Relaxed structures: Pnma Cs2S(100) on Fd-3m Ca2Ta2O7(100)

2 cells of Cs2S(100) on 2 of Ca2Ta2O7(100), with [001] along [001]; the film is strained by +0.0% and −2.8% in the plane and +1.7% along its normal. The learned potential PET-MAD placed the film on the substrate, for up to three pairs of terminations. DFT then relaxed up to 6 Å on each side of the interface, with the rest of the substrate held and the rest of the film rigid, and the same atoms of each slab alone.

The interface (28 Ca, 40 Cs, 98 O, 20 S and 28 Ta atoms), relaxed in r2SCAN+rVV10:
214
Lattice="7.3624 7.3624 0 -7.3624 7.3624 0 0 0 56" pbc="T T F"
O -1.164 1.762 7.315
O -1.164 9.124 7.315
Ca -3.32 9.028 8.636
Ca 4.042 9.028 8.636
Ta -0.045 1.799 8.727
Ta -0.045 9.161 8.727
O 0.443 3.461 9.2
O 0.443 10.823 9.2
O -5.906 7.99 9.261
O 1.456 7.99 9.261
O -1.252 5.891 9.814
O -1.252 13.253 9.814
O -3.66 10.635 9.868
O 3.702 10.635 9.868
O -1.382 1.492 9.986
O -1.382 8.855 9.986
O -3.598 7.368 10.359
O 3.764 7.368 10.359
Ca -1.735 3.789 10.901
Ca -1.735 11.152 10.901
Ta -1.717 7.126 11
Ta 5.646 7.126 11
Ca 1.924 3.752 11.055
Ta -5.381 7.48 11.089
Ta 1.981 7.48 11.089
Ca 1.924 11.115 11.055
O -7.229 7.338 11.736
O 0.133 7.338 11.736
O -5.025 5.907 12.144
O 2.337 5.907 12.144
O -5.106 8.913 12.215
O 2.256 8.913 12.215
O 0.037 3.694 12.341
O 0.037 11.056 12.341
O -2.198 5.869 12.387
O 5.164 5.869 12.387
O -2.213 8.705 12.44
O 5.15 8.705 12.44
O -3.694 3.697 12.957
O 3.668 3.697 12.957
Ca -0.01 1.842 13.599
Ta -3.573 9.22 13.599
Ca -0.01 9.204 13.599
Ta 3.79 9.22 13.599
Ta -3.67 5.524 13.652
Ca -0.008 5.497 13.651
Ta 3.693 5.524 13.652
Ca -0.008 12.86 13.651
O -3.681 7.362 14.33
O 3.681 7.362 14.33
O 0 0 14.925
O -2.261 2.261 14.925
O 2.261 2.261 14.925
O -5.101 5.101 14.925
O -2.261 5.101 14.925
O 2.261 5.101 14.925
O 5.101 5.101 14.925
O 0 7.362 14.925
O -2.261 9.624 14.925
O 2.261 9.624 14.925
O 0 3.681 15.52
O 0 11.044 15.52
Ta -1.841 3.681 16.227
Ta 1.841 3.681 16.227
Ca -5.522 7.362 16.227
Ca -1.841 7.362 16.227
Ca 1.841 7.362 16.227
Ca 5.522 7.362 16.227
Ta -1.841 11.044 16.227
Ta 1.841 11.044 16.227
O -3.681 3.681 16.933
O 3.681 3.681 16.933
O -1.42 2.261 17.528
O 1.42 2.261 17.528
O -1.42 5.101 17.528
O 1.42 5.101 17.528
O -3.681 7.362 17.528
O 3.681 7.362 17.528
O -1.42 9.624 17.528
O 1.42 9.624 17.528
O -1.42 12.463 17.528
O 1.42 12.463 17.528
O 0 0 18.123
O 0 7.362 18.123
Ta 0 1.841 18.83
Ca -3.681 5.522 18.83
Ta 0 5.522 18.83
Ca 3.681 5.522 18.83
Ca -3.681 9.203 18.83
Ta 0 9.203 18.83
Ca 3.681 9.203 18.83
Ta 0 12.884 18.83
O 0 3.681 19.536
O 0 11.044 19.536
O -1.42 1.42 20.131
O 1.42 1.42 20.131
O -3.681 3.681 20.131
O 3.681 3.681 20.131
O -5.942 5.943 20.131
O -1.42 5.942 20.131
O 1.42 5.943 20.131
O 5.943 5.943 20.131
O -1.42 8.782 20.131
O 1.42 8.782 20.131
O -3.681 7.362 20.726
O 3.681 7.362 20.726
Ca -1.844 3.723 21.399
Ca 1.829 3.707 21.387
Ta -5.52 7.268 21.434
Ta 5.524 7.349 21.429
Ta -1.844 7.354 21.436
Ca 1.843 11.045 21.4
Ca -1.836 11.086 21.427
Ta 1.853 7.252 21.464
O 0.001 0.004 22.102
O 0.001 7.358 22.094
O 0.005 3.679 22.634
O -2.22 5.923 22.691
O 2.32 5.95 22.747
O 5.136 5.917 22.665
O -5.059 5.977 22.724
O 0.016 11.049 22.673
O 2.143 8.835 22.799
O -5.223 8.857 22.763
O -2.209 8.749 22.865
O 5.172 8.759 22.871
O -3.597 3.644 23.223
O -3.54 10.996 23.369
Ca -0.021 1.779 23.864
Ca -0.019 9.137 23.857
Ta -3.824 9.151 23.926
Ta 3.582 9.177 23.918
Ca -0.088 5.452 24
Ta -3.502 5.425 24.145
Ca 0.062 12.839 24.052
Ta 3.949 5.469 24.189
O -3.641 7.363 24.723
O 3.697 7.385 24.725
O 0.342 7.359 25.133
O -7.075 7.41 25.214
O -2.149 5.066 25.288
O 2.347 12.372 25.287
O -1.984 12.541 25.255
O 2.594 4.971 25.498
O 0.081 3.402 25.573
O -4.546 9.697 25.59
O 3.085 9.856 25.602
O 0.174 10.592 25.742
Ca 1.982 7.14 26.407
Ca -5.383 7.193 26.401
Ta 1.528 3.693 26.589
Ta 1.678 11.015 26.637
Cs -1.488 7.076 27.245
Cs -2.176 10.601 27.331
O 1.083 5.206 27.56
Cs 6.037 6.855 27.625
O 1.34 12.527 27.635
Cs -2.038 3.326 27.677
S 1.467 2.055 28.383
S 1.932 9.324 28.401
S -2.294 5.624 30.132
S -1.672 11.725 30.21
Cs 0.994 5.47 30.355
Cs 1.506 12.835 30.575
Cs -3.399 8.897 30.691
Cs 4.459 9.932 31.589
Cs 0.152 9.396 32.016
Cs 4.078 5.493 32.656
Cs 1.112 2.6 33.094
Cs -2.475 6.312 33.351
S 6.242 7.738 34.009
S 2.561 11.419 34.009
S 0.721 5.897 34.114
S -2.961 9.578 34.114
Cs 3.022 8.205 34.958
Cs -0.659 11.886 34.958
Cs -1.401 3.788 35.977
Cs -5.082 7.47 35.977
Cs 3.01 4.515 36.451
Cs -0.671 8.196 36.451
Cs 5.948 7.463 37.472
Cs 2.267 11.145 37.472
S 0.889 2.409 38.312
S -2.792 6.09 38.312
S 2.728 7.934 38.422
S -0.953 11.615 38.422
Cs 0.428 5.624 39.264
Cs -3.254 9.305 39.264
Cs -2.512 2.674 40.285
Cs -6.193 6.355 40.285
Cs 4.122 5.631 40.759
Cs 0.441 9.313 40.759
Cs 1.182 2.682 41.778
Cs -2.499 6.364 41.778
S 6.242 7.738 42.62
S 2.561 11.419 42.62
S 0.721 5.897 42.725
S -2.961 9.578 42.725
Cs 3.006 8.186 43.516
Cs -0.676 11.867 43.516
Cs -1.355 3.824 44.659
Cs -5.036 7.505 44.659
Cs 3.015 4.501 45.259
Cs -0.666 8.182 45.259
Cs 5.855 7.367 46.036
Cs 2.174 11.048 46.036
S 2.715 7.918 46.953
S -0.966 11.599 46.953
S 0.859 2.354 47.219
S -2.822 6.036 47.219
Cs 0.611 5.77 48.356
Cs -3.07 9.451 48.356
Cs -2.374 2.808 48.628
Cs -6.056 6.489 48.628

The strained slab of Pnma Cs2S(100) alone (40 Cs and 20 S atoms), relaxed in r2SCAN+rVV10:
60
Lattice="7.3624 7.3624 0 -7.3624 7.3624 0 0 0 33.6" pbc="T T F"
Cs 3.309 4.425 6.622
Cs -0.377 8.102 6.622
Cs 6.289 7.402 6.916
Cs 2.603 11.08 6.904
S 2.872 7.67 7.936
S -0.806 11.349 7.937
S 1.081 2.196 8.247
S -2.605 5.871 8.247
Cs 0.522 5.326 9.149
Cs -3.156 9.005 9.149
Cs -2.328 2.471 9.935
Cs -6.005 6.147 9.937
Cs 4.354 5.475 10.539
Cs 0.677 9.158 10.538
Cs 1.363 2.482 11.656
Cs -2.317 6.164 11.656
S 6.434 7.551 12.446
S 2.752 11.233 12.446
S 0.912 5.71 12.552
S -2.769 9.392 12.552
Cs 3.214 8.019 13.395
Cs -0.467 11.7 13.395
Cs -1.209 3.602 14.415
Cs -4.89 7.283 14.415
Cs 3.202 4.328 14.888
Cs -0.479 8.01 14.888
Cs 6.14 7.277 15.909
Cs 2.459 10.958 15.909
S 1.081 2.222 16.749
S -2.6 5.903 16.749
S 2.92 7.747 16.859
S -0.761 11.429 16.859
Cs 0.619 5.437 17.701
Cs -3.062 9.118 17.701
Cs -2.32 2.487 18.722
Cs -6.002 6.169 18.722
Cs 4.314 5.445 19.196
Cs 0.632 9.126 19.196
Cs 1.374 2.496 20.215
Cs -2.307 6.177 20.215
S 6.434 7.551 21.057
S 2.752 11.233 21.057
S 0.912 5.71 21.163
S -2.769 9.392 21.163
Cs 3.197 8 21.953
Cs -0.484 11.681 21.953
Cs -1.163 3.637 23.097
Cs -4.844 7.318 23.097
Cs 3.207 4.314 23.696
Cs -0.475 7.996 23.696
Cs 6.047 7.18 24.473
Cs 2.366 10.861 24.473
S 2.907 7.731 25.39
S -0.774 11.412 25.39
S 1.051 2.168 25.656
S -2.63 5.849 25.656
Cs 0.803 5.583 26.793
Cs -2.879 9.265 26.793
Cs -2.183 2.621 27.065
Cs -5.864 6.302 27.065

The interface (28 Ca, 40 Cs, 98 O, 20 S and 28 Ta atoms), relaxed in r2SCAN+rVV10:
214
Lattice="7.3624 7.3624 0 -7.3624 7.3624 0 0 0 56" pbc="T T F"
O -1.164 1.762 7.125
O -1.164 9.124 7.125
Ca -3.32 9.028 8.445
Ca 4.042 9.028 8.445
Ta -0.045 1.799 8.537
Ta -0.045 9.161 8.537
O 0.443 3.461 9.01
O 0.443 10.823 9.01
O -5.906 7.99 9.071
O 1.456 7.99 9.071
O -1.252 5.891 9.624
O -1.252 13.253 9.624
O -3.66 10.635 9.678
O 3.702 10.635 9.678
O -1.382 1.492 9.795
O -1.382 8.855 9.795
O -3.598 7.368 10.168
O 3.764 7.368 10.168
Ca -1.735 3.789 10.71
Ca -1.735 11.152 10.71
Ta -1.717 7.126 10.809
Ta 5.646 7.126 10.809
Ca 1.924 3.752 10.865
Ta -5.381 7.48 10.898
Ta 1.981 7.48 10.898
Ca 1.924 11.115 10.865
O -7.229 7.338 11.546
O 0.133 7.338 11.546
O -5.025 5.907 11.954
O 2.337 5.907 11.954
O -5.106 8.913 12.025
O 2.256 8.913 12.025
O 0.037 3.694 12.15
O -2.198 5.869 12.196
O 5.164 5.869 12.196
O -2.213 8.705 12.249
O 5.15 8.705 12.249
O 0.037 11.056 12.15
O -3.694 3.697 12.767
O 3.668 3.697 12.767
Ca -0.01 1.842 13.409
Ta -3.573 9.22 13.409
Ca -0.01 9.204 13.409
Ta 3.79 9.22 13.409
Ta -3.67 5.524 13.461
Ca -0.008 5.497 13.46
Ta 3.693 5.524 13.461
Ca -0.008 12.86 13.46
O -3.681 7.362 14.14
O 3.681 7.362 14.14
O 0 0 14.735
O -2.261 2.261 14.735
O 2.261 2.261 14.735
O -5.101 5.101 14.735
O -2.261 5.101 14.735
O 2.261 5.101 14.735
O 5.101 5.101 14.735
O 0 7.362 14.735
O -2.261 9.624 14.735
O 2.261 9.624 14.735
O 0 3.681 15.33
O 0 11.044 15.33
Ta -1.841 3.681 16.036
Ta 1.841 3.681 16.036
Ca -5.522 7.362 16.036
Ca -1.841 7.362 16.036
Ca 1.841 7.362 16.036
Ca 5.522 7.362 16.036
Ta -1.841 11.044 16.036
Ta 1.841 11.044 16.036
O -3.681 3.681 16.743
O 3.681 3.681 16.743
O -1.42 2.261 17.338
O 1.42 2.261 17.338
O -1.42 5.101 17.338
O 1.42 5.101 17.338
O -3.681 7.362 17.338
O 3.681 7.362 17.338
O -1.42 9.624 17.338
O 1.42 9.624 17.338
O -1.42 12.463 17.338
O 1.42 12.463 17.338
O 0 0 17.933
O 0 7.362 17.933
Ta 0 1.841 18.639
Ca -3.681 5.522 18.639
Ta 0 5.522 18.639
Ca 3.681 5.522 18.639
Ca -3.681 9.203 18.639
Ta 0 9.203 18.639
Ca 3.681 9.203 18.639
Ta 0 12.884 18.639
O 0 3.681 19.346
O 0 11.044 19.346
O -1.42 1.42 19.941
O 1.42 1.42 19.941
O -3.681 3.681 19.941
O 3.681 3.681 19.941
O -5.942 5.943 19.941
O -1.42 5.942 19.941
O 1.42 5.943 19.941
O 5.943 5.943 19.941
O -1.42 8.782 19.941
O 1.42 8.782 19.941
O -3.681 7.362 20.536
O 3.681 7.362 20.536
Ca -1.833 3.72 21.205
Ca 1.832 3.716 21.218
Ta -5.525 7.264 21.243
Ta 5.526 7.326 21.237
Ta -1.842 7.351 21.233
Ca -1.843 11.077 21.25
Ca 1.849 11.06 21.237
Ta 1.845 7.266 21.269
O -0.006 0.008 21.909
O -0.002 7.362 21.908
O 0.004 3.658 22.489
O -2.227 5.906 22.455
O 2.309 5.942 22.525
O 5.105 5.939 22.517
O -5.073 5.95 22.502
O 0.001 11.048 22.512
O -5.231 8.85 22.57
O 2.142 8.819 22.639
O 5.187 8.74 22.717
O -2.199 8.761 22.663
O 3.729 10.981 22.985
O -3.572 10.992 23.124
Ca -0.006 1.751 23.69
Ta -3.809 9.134 23.704
Ca -0.028 9.124 23.695
Ta 3.618 9.157 23.726
Ca -0.103 5.476 23.837
Ta -3.498 5.401 23.901
Ta 3.86 5.441 23.99
Ca 0.051 12.749 23.979
O -3.676 7.345 24.454
O 3.622 7.363 24.559
O -2.127 5.047 25.002
O 0.221 7.378 24.966
O 2.338 4.946 25.131
O -7.025 7.359 25.066
O 2.351 12.358 25.055
O -2.135 12.46 25.136
O -4.475 9.707 25.393
O 3.367 9.91 25.447
O 0.006 3.209 25.562
O 0.351 10.62 25.623
Ca -5.258 7.138 26.191
Ca 1.772 7.008 26.267
Ta 1.551 3.596 26.38
Ta 1.937 10.934 26.438
Cs 5.627 7.483 26.961
Cs -2.016 10.236 27.133
O 1.2 5.063 27.463
O 1.909 12.381 27.577
Cs -1.865 4.407 27.674
S 1.723 2.023 28.239
S 2.154 9.143 28.169
Cs -6.183 6.536 29.758
S -1.781 12.22 29.916
Cs 2.345 4.974 30.023
S -2.786 6.391 30.278
Cs -0.633 8.892 30.289
Cs 2.831 11.082 30.953
Cs 5.754 7.8 31.68
Cs -4.147 8.844 32.008
Cs -0.764 5.126 32.386
Cs 2.069 7.839 33.068
Cs -1.522 11.564 33.118
S 4.424 10.188 33.864
S 0.743 13.87 33.864
S 2.583 4.667 33.969
S -1.098 8.348 33.969
Cs 0.282 2.359 34.813
Cs -3.4 6.04 34.813
Cs 4.705 6.776 35.832
Cs 1.023 10.457 35.832
Cs 0.293 6.049 36.306
Cs -3.388 9.73 36.306
Cs -2.645 3.101 37.327
Cs -6.326 6.782 37.327
S 2.414 8.156 38.167
S -1.267 11.837 38.167
S 0.576 2.63 38.276
S -3.106 6.311 38.276
Cs 2.876 4.94 39.119
Cs -0.805 8.622 39.119
Cs 5.816 7.89 40.139
Cs 2.135 11.571 40.139
Cs -0.818 4.933 40.614
Cs -4.499 8.614 40.614
Cs 2.121 7.882 41.633
Cs -1.56 11.563 41.633
S 4.424 10.188 42.475
S 0.743 13.87 42.475
S 2.583 4.667 42.58
S -1.098 8.348 42.58
Cs 0.293 2.375 43.523
Cs -3.388 6.056 43.523
Cs 4.692 6.774 44.355
Cs 1.011 10.456 44.355
Cs 0.281 6.051 44.942
Cs -3.4 9.732 44.942
Cs -2.713 3.055 46.103
Cs -6.394 6.737 46.103
S 2.34 8.098 46.593
S -1.342 11.779 46.593
S 0.767 2.832 47.031
S -2.914 6.513 47.031
Cs 3.358 5.439 48.143
Cs -0.323 9.12 48.143
Cs -0.794 4.964 48.985
Cs -4.475 8.645 48.985

The strained slab of Pnma Cs2S(100) alone (40 Cs and 20 S atoms), relaxed in r2SCAN+rVV10:
60
Lattice="7.3624 7.3624 0 -7.3624 7.3624 0 0 0 34.56" pbc="T T F"
Cs 4.597 6.552 6.6
Cs -3.671 9 7.069
Cs -2.302 3.178 7.37
Cs 1.074 13.391 7.747
S 0.64 1.985 8.506
S -1.66 11.439 8.457
S 2.88 8.141 8.749
S -3.085 6.08 8.77
Cs -0.464 8.311 9.241
Cs 2.578 4.7 9.528
Cs 5.886 7.591 10.58
Cs 2.356 11.146 10.616
Cs -0.891 4.597 11.063
Cs -4.384 8.295 11.122
Cs -1.51 11.189 11.943
Cs 2.205 7.524 12.12
S 4.501 9.822 12.918
S 0.82 13.503 12.918
S 2.66 4.301 13.023
S -1.021 7.982 13.023
Cs 0.359 1.992 13.866
Cs -3.323 5.674 13.866
Cs 4.782 6.41 14.886
Cs 1.1 10.091 14.886
Cs 0.37 5.683 15.36
Cs -3.311 9.364 15.36
Cs -2.568 2.734 16.381
Cs -6.249 6.415 16.381
S 2.491 7.789 17.221
S -1.19 11.47 17.221
S 0.652 2.264 17.331
S -3.029 5.945 17.331
Cs 2.953 4.574 18.173
Cs -0.728 8.255 18.173
Cs 5.893 7.524 19.194
Cs 2.212 11.205 19.194
Cs -0.741 4.566 19.667
Cs -4.423 8.248 19.667
Cs 2.198 7.515 20.687
Cs -1.483 11.197 20.687
S 4.501 9.822 21.529
S 0.82 13.503 21.529
S 2.66 4.301 21.634
S -1.021 7.982 21.634
Cs 0.37 2.009 22.577
Cs -3.311 5.69 22.577
Cs 4.769 6.408 23.409
Cs 1.088 10.089 23.409
Cs 0.358 5.685 23.996
Cs -3.323 9.366 23.996
Cs -2.636 2.689 25.157
Cs -6.317 6.37 25.157
S 2.417 7.732 25.647
S -1.265 11.413 25.647
S 0.844 2.466 26.084
S -2.837 6.147 26.084
Cs 3.435 5.072 27.197
Cs -0.246 8.753 27.197
Cs -0.717 4.598 28.039
Cs -4.398 8.279 28.039
